Relaxed structures from a DFT study of ring-C6 adsorbed on Si-terminated tetragonal WSi2(112)

They can include metastable forms and reference structures, such as a clean host or a free molecule. Learned potentials proposed many of the starting structures, and made any amorphous part.

A slab (C6Si60W24), relaxed in rev-vdW-DF2 with the first 48 atoms held:
90
Lattice="12.8777 0 0 -3.2607 9.6582 0 0 0 22.5" pbc="T T F"
Si 3.079 3.092 6
Si 9.518 3.092 6
Si -0.154 6.311 6
Si 6.285 6.311 6
Si 3.051 9.531 6
Si 9.49 9.531 6
Si 5.51 2.3 6.67
Si 11.949 2.3 6.67
Si 2.276 5.519 6.67
Si 8.715 5.519 6.67
Si -0.957 8.739 6.67
Si 5.482 8.739 6.67
W 1.479 1.485 7.322
W 7.918 1.485 7.322
W 4.685 4.705 7.322
W 11.124 4.705 7.322
W 1.451 7.924 7.322
W 7.89 7.924 7.322
Si 3.887 0.671 7.973
Si 10.326 0.671 7.973
Si 0.654 3.89 7.973
Si 7.093 3.89 7.973
Si 3.86 7.109 7.973
Si 10.299 7.109 7.973
Si 3.085 3.098 8.643
Si 9.524 3.098 8.643
Si -0.148 6.317 8.643
Si 6.29 6.317 8.643
Si 3.057 9.537 8.643
Si 9.496 9.537 8.643
W 5.493 2.283 9.294
W 11.932 2.283 9.294
W 2.26 5.503 9.294
W 8.699 5.503 9.294
W -0.973 8.722 9.294
W 5.465 8.722 9.294
Si 1.462 1.468 9.946
Si 7.901 1.468 9.946
Si 4.668 4.688 9.946
Si 11.107 4.688 9.946
Si 1.435 7.907 9.946
Si 7.874 7.907 9.946
Si 3.893 0.676 10.616
Si 10.332 0.676 10.616
Si 0.66 3.896 10.616
Si 7.099 3.896 10.616
Si 3.866 7.115 10.616
Si 10.304 7.115 10.616
W 3.066 3.082 11.259
W 9.515 3.105 11.323
W -0.166 6.315 11.283
W 6.282 6.306 11.29
W 3.071 9.522 11.298
W 9.49 9.531 11.336
Si 5.513 2.273 11.867
Si 11.921 2.3 11.893
Si 2.268 5.504 11.867
Si 8.664 5.55 11.947
Si -0.97 8.723 11.894
Si 5.508 8.7 11.934
Si 4.619 4.653 12.633
Si 7.89 7.936 12.553
Si 1.531 1.541 12.674
Si 7.903 1.474 12.721
Si 11.106 4.725 12.71
Si 1.43 7.896 12.72
W 3.943 0.69 13.169
W 7.07 3.894 13.165
W 0.67 3.967 13.169
W 3.879 7.07 13.159
W 10.364 0.697 13.28
W 10.324 7.154 13.289
Si 3.014 3.105 13.907
Si -0.196 6.324 13.919
Si 2.958 9.511 13.912
Si 0.11 0.126 14.002
Si 9.495 2.992 13.961
Si 5.922 5.946 14.257
Si 12.065 2.397 14.382
Si 5.363 2.53 14.355
Si 8.862 5.218 14.42
Si 2.177 5.731 14.374
Si -0.852 8.835 14.394
Si 5.179 8.873 14.412
C 9.22 7.506 15.269
C 8.817 8.852 15.279
C 7.466 9.248 15.255
C 8.235 6.524 15.572
C 6.866 6.896 15.612
C 6.488 8.265 15.572

A slab (C6Si60W24), relaxed in rev-vdW-DF2 with the first 48 atoms held:
90
Lattice="12.8777 0 0 -3.2607 9.6582 0 0 0 22.5" pbc="T T F"
Si 3.079 3.092 6
Si 9.518 3.092 6
Si -0.154 6.311 6
Si 6.285 6.311 6
Si 3.051 9.531 6
Si 9.49 9.531 6
Si 5.51 2.3 6.67
Si 11.949 2.3 6.67
Si 2.276 5.519 6.67
Si 8.715 5.519 6.67
Si -0.957 8.739 6.67
Si 5.482 8.739 6.67
W 1.479 1.485 7.322
W 7.918 1.485 7.322
W 4.685 4.705 7.322
W 11.124 4.705 7.322
W 1.451 7.924 7.322
W 7.89 7.924 7.322
Si 3.887 0.671 7.973
Si 10.326 0.671 7.973
Si 0.654 3.89 7.973
Si 7.093 3.89 7.973
Si 3.86 7.109 7.973
Si 10.299 7.109 7.973
Si 3.085 3.098 8.643
Si 9.524 3.098 8.643
Si -0.148 6.317 8.643
Si 6.29 6.317 8.643
Si 3.057 9.537 8.643
Si 9.496 9.537 8.643
W 5.493 2.283 9.294
W 11.932 2.283 9.294
W 2.26 5.503 9.294
W 8.699 5.503 9.294
W -0.973 8.722 9.294
W 5.465 8.722 9.294
Si 1.462 1.468 9.946
Si 7.901 1.468 9.946
Si 4.668 4.688 9.946
Si 11.107 4.688 9.946
Si 1.435 7.907 9.946
Si 7.874 7.907 9.946
Si 3.893 0.676 10.616
Si 10.332 0.676 10.616
Si 0.66 3.896 10.616
Si 7.099 3.896 10.616
Si 3.866 7.115 10.616
Si 10.304 7.115 10.616
W 3.062 9.533 11.225
W 3.067 3.113 11.332
W 9.504 3.094 11.297
W -0.124 6.315 11.324
W 6.291 6.307 11.28
W 9.475 9.539 11.359
Si 11.924 2.291 11.909
Si 2.265 5.538 11.944
Si 8.685 5.512 11.926
Si -0.96 8.695 11.913
Si 5.47 8.7 11.88
Si 5.498 2.256 11.964
Si 1.521 7.963 12.451
Si 7.865 1.537 12.562
Si 7.84 7.91 12.615
Si 1.459 1.513 12.715
Si 4.679 4.698 12.686
Si 11.085 4.702 12.681
W 3.894 0.664 13.104
W 10.291 0.732 13.21
W 0.635 3.939 13.226
W 7.088 3.894 13.211
W 3.969 7.129 13.23
W 10.313 7.134 13.172
Si 3.101 3.023 13.942
Si 9.463 3.065 13.909
Si 6.263 6.243 13.943
Si 9.358 9.518 14.021
Si -0.325 6.271 14.097
Si 4.944 9.315 14.258
Si 11.852 2.502 14.416
Si 2.437 5.308 14.425
Si -1.183 9.113 14.427
Si 8.914 5.385 14.459
Si 5.385 2.167 14.59
C 5.14 0.218 14.982
C 0.688 8.962 14.985
C 3.17 9.16 14.964
C 0.832 7.487 15.06
Si 8.156 7.66 15.12
C 3.219 7.773 15.12
C 2.081 6.925 15.334
